Relaxed point defects in GeTiAs (P4/nmm)

Each is one defect in a periodic cell, named by the atoms that it adds and removes. Nearby atoms may have rearranged, and its site needn't be the most stable one. Unless it was free, the lattice is the bulk crystal's, which may come from another functional.

One interstitial O atom (As16Ge16OTi16), relaxed in r2SCAN with the lattice free:
49
Lattice="-7.1451 -7.1098 -0.0044 -7.1451 7.1098 -0.0044 -0.0046 7.1098 -7.9726" pbc="T T T"
Ge -9.832 2.666 -7.967
Ge -11.614 4.439 -7.964
Ge -8.047 8.004 -7.962
Ge -4.469 8.002 -7.96
Ge -9.835 9.775 -7.962
Ge -8.047 11.547 -7.962
Ge -8.028 0.901 -7.907
Ge -8.028 4.43 -7.907
Ge -4.48 4.442 -7.939
Ge -11.625 7.999 -7.944
Ge -6.253 9.775 -7.946
Ti -6.239 0.763 -5.803
Ti -9.867 0.865 -5.849
Ti -13.405 4.451 -5.848
Ti -9.867 4.467 -5.849
Ti -2.656 4.476 -5.842
Ti -6.239 4.568 -5.803
Ti -9.801 7.965 -5.847
Ti -6.26 7.99 -5.843
O -5.938 2.666 -5.569
As -8.053 -0.907 -4.909
As -11.655 2.666 -4.874
As -11.616 6.19 -4.923
As -8.053 6.238 -4.909
As -4.471 6.251 -4.919
As -8.05 9.775 -4.895
As -8.397 2.666 -4.662
As -4.199 2.666 -4.701
As -6.256 -2.664 -3.055
As -9.801 0.915 -3.06
As -9.801 4.416 -3.06
As -6.256 7.995 -3.055
As -6.245 0.856 -3.029
As -2.683 0.864 -3.023
As -6.245 4.475 -3.029
As -2.683 4.468 -3.023
Ti -11.607 2.666 -2.153
Ti -0.93 2.666 -2.151
Ti -8.023 -0.893 -2.111
Ti -4.49 -0.893 -2.118
Ti -7.999 2.666 -2.09
Ti -4.495 2.666 -2.098
Ti -8.023 6.225 -2.111
Ti -4.49 6.225 -2.118
Ge -6.266 -4.444 -0.288
Ge -9.824 -0.888 -0.02
Ge -6.255 -0.875 -0.009
Ge -2.679 -0.89 -0.016
Ge -6.255 6.206 -0.009
